Relaxed crystal structures

La3PI3 (P-31m), relaxed in r2SCAN+rVV10:
{"group": "P-31m", "cell": {"a": 7.447, "c": 10.881}, "sites": [["La", "6k", 0.34, 0, 0.1467], ["P", "2c", "1/3", "2/3", 0], ["I", "6k", 0.6679, 0, 0.3425]]}

La4PI5 (C2/m), relaxed in r2SCAN+rVV10:
{"group": "C2/m", "cell": {"a": 19.547, "b": 4.296, "c": 9.061, "beta": 103.57}, "sites": [["La", "4i", 0.5003, 0, 0.2132], ["La", "4i", 0.1484, 0, 0.0762], ["P", "2a", 0, 0, 0], ["I", "2c", 0, 0, 0.5], ["I", "4i", 0.6697, 0, 0.351], ["I", "4i", 0.6715, 0, 0.8165]]}

La4PI5 (C2/c), relaxed in r2SCAN+rVV10:
{"group": "C2/c", "cell": {"a": 15.013, "b": 13.213, "c": 7.63, "beta": 98.39}, "sites": [["La", "8f", 0.1046, 0.9284, 0.1071], ["La", "8f", 0.1113, 0.7686, 0.635], ["P", "4e", 0, 0.0812, 0.25], ["I", "4e", 0, 0.4174, 0.25], ["I", "4e", 0, 0.7305, 0.25], ["I", "4d", 0.25, 0.25, 0.5], ["I", "8f", 0.2574, 0.0791, 0.9857]]}

LaI2 (P21/m), relaxed in r2SCAN+rVV10:
{"group": "P2_1/m", "cell": {"a": 7.591, "b": 4.252, "c": 7.681, "beta": 91.81}, "sites": [["La", "2e", 0.2113, 0.25, 0.0021], ["I", "2e", 0.5823, 0.25, 0.2447], ["I", "2e", 0.9004, 0.25, 0.7002]]}

LaI2 (F-43m), relaxed in r2SCAN+rVV10:
{"group": "F-43m", "cell": {"a": 12.539}, "sites": [["La", "16e", 0.1124, 0.1124, 0.1124], ["I", "16e", 0.377, 0.377, 0.377], ["I", "16e", 0.8606, 0.8606, 0.8606]]}

La3I7 (P-3), relaxed in r2SCAN+rVV10:
{"group": "P-3", "cell": {"a": 11.553, "c": 7.314}, "sites": [["La", "6g", 0.1318, 0.4205, -0.0044], ["I", "2d", "1/3", "2/3", 0.2584], ["I", "6g", 0.4773, 0.1013, 0.2807], ["I", "6g", 0.1815, 0.2339, 0.2639]]}

La4PI5 (Pmmn), relaxed in r2SCAN+rVV10:
{"group": "Pmmn", "origin": 2, "cell": {"a": 18.986, "b": 4.301, "c": 9.053}, "sites": [["La", "2b", 0.25, 0.75, 0.3392], ["La", "2b", 0.25, 0.75, 0.9133], ["La", "4f", 0.3985, 0.25, 0.1265], ["P", "2a", 0.25, 0.25, 0.1263], ["I", "2a", 0.25, 0.25, 0.6266], ["I", "4f", 0.5798, 0.25, 0.6096], ["I", "4f", 0.5789, 0.25, 0.1448]]}

La8P3I9 (C2/m), relaxed in r2SCAN+rVV10:
{"group": "C2/m", "cell": {"a": 23.212, "b": 4.317, "c": 14.706, "beta": 100.86}, "sites": [["La", "4i", 0.466, 0, 0.1175], ["La", "4i", 0.1156, 0, 0.1291], ["La", "4i", 0.0467, 0, 0.3542], ["La", "4i", 0.6944, 0, 0.3572], ["P", "2a", 0, 0, 0], ["P", "4i", 0.5799, 0, 0.2435], ["I", "2d", 0, 0.5, 0.5], ["I", "4i", 0.1673, 0, 0.5132], ["I", "4i", 0.9119, 0, 0.2503], ["I", "4i", 0.3304, 0, 0.0025], ["I", "4i", 0.2543, 0, 0.2412]]}
